Relaxed structures: In0.625Ga0.375As0.8125P0.1875/In0.4375Al0.5625As0.75P0.25 on InP(001)

Each layer is strained to the substrate's lattice, and an alloy is one quasirandom cell.

A superlattice of the two layers (Al14As37Ga9In25P11), relaxed in r2SCAN:
96
Lattice="8.3226 0 0 0 8.3226 0 0 0 34.7324" pbc="T T T"
In 8.307 4.212 0.746
Ga 4.177 4.274 0.698
In 4.201 8.208 0.798
In 8.277 8.245 0.828
As 2.194 4.275 2.175
As 6.127 4.284 2.207
As 2.083 8.201 2.333
P 6.234 8.181 2.342
In 6.186 2.067 3.642
In 2.138 2.12 3.677
Ga 2.068 6.192 3.736
Ga 6.251 6.239 3.716
P 8.319 6.139 5.016
As 8.315 2.181 5.138
As 4.163 6.242 5.126
As 4.171 2.07 5.296
Ga 8.317 4.232 6.473
In 0.003 8.256 6.512
Ga 4.167 4.203 6.55
Ga 4.159 8.275 6.581
As 2.063 4.195 7.872
As 6.26 4.196 7.869
As 2.173 8.308 8.006
As 6.151 8.307 8.001
In 2.118 2.133 9.511
In 6.207 2.14 9.499
In 2.077 6.207 9.546
In 6.247 6.201 9.536
As 8.317 2.087 11.035
P 8.317 6.24 10.989
As 4.169 6.133 11.118
As 4.169 2.215 11.177
In 0.001 4.233 12.535
In 8.28 8.256 12.524
Ga 4.165 4.22 12.64
In 4.207 8.298 12.589
As 2.143 4.278 14.073
As 6.183 4.268 14.069
As 2.059 8.232 14.067
P 6.268 8.23 14.081
In 6.253 2.04 15.494
In 2.074 2.079 15.518
Ga 2.042 6.277 15.534
Ga 6.282 6.306 15.484
As 4.18 6.343 16.848
P 8.307 6.334 16.846
As 4.166 2.002 17.056
As 8.321 2.01 17.087
Al 8.31 8.22 18.349
In 4.154 4.233 18.423
In 0.011 4.284 18.418
Al 4.173 8.273 18.367
As 2.092 8.179 19.697
As 6.228 8.273 19.77
P 2.086 4.28 19.9
As 6.242 4.18 19.991
Al 6.228 2.02 21.198
In 2.095 2.06 21.186
Al 2.146 6.236 21.225
Al 6.182 6.279 21.261
As 0.008 6.343 22.499
As 8.215 1.975 22.623
P 4.161 6.247 22.597
As 4.271 2.074 22.698
Al 4.199 4.243 23.988
In 8.282 4.205 24.019
Al 4.189 8.241 23.961
Al 8.292 8.273 23.995
As 2.086 8.294 25.253
As 2.187 4.184 25.403
As 6.234 8.181 25.376
As 6.131 4.293 25.527
In 2.101 2.021 26.865
In 6.222 2.03 26.872
In 2.093 6.3 26.947
Al 6.226 6.293 26.968
P 8.215 6.343 28.325
P 4.267 6.356 28.344
As 0.005 1.979 28.433
As 4.156 1.969 28.456
In 0.001 4.236 29.803
In 4.16 4.233 29.788
Al 4.191 8.243 29.788
Al 8.285 8.236 29.791
As 2.095 8.175 31.107
As 6.218 8.294 31.232
P 2.09 4.271 31.257
As 6.233 4.153 31.371
Al 6.218 2.043 32.649
In 2.105 2.068 32.578
Al 2.144 6.21 32.609
Al 6.181 6.244 32.652
As 0.007 6.259 33.872
As 8.235 2.039 34.03
P 4.158 6.171 33.957
As 4.247 2.142 34.127
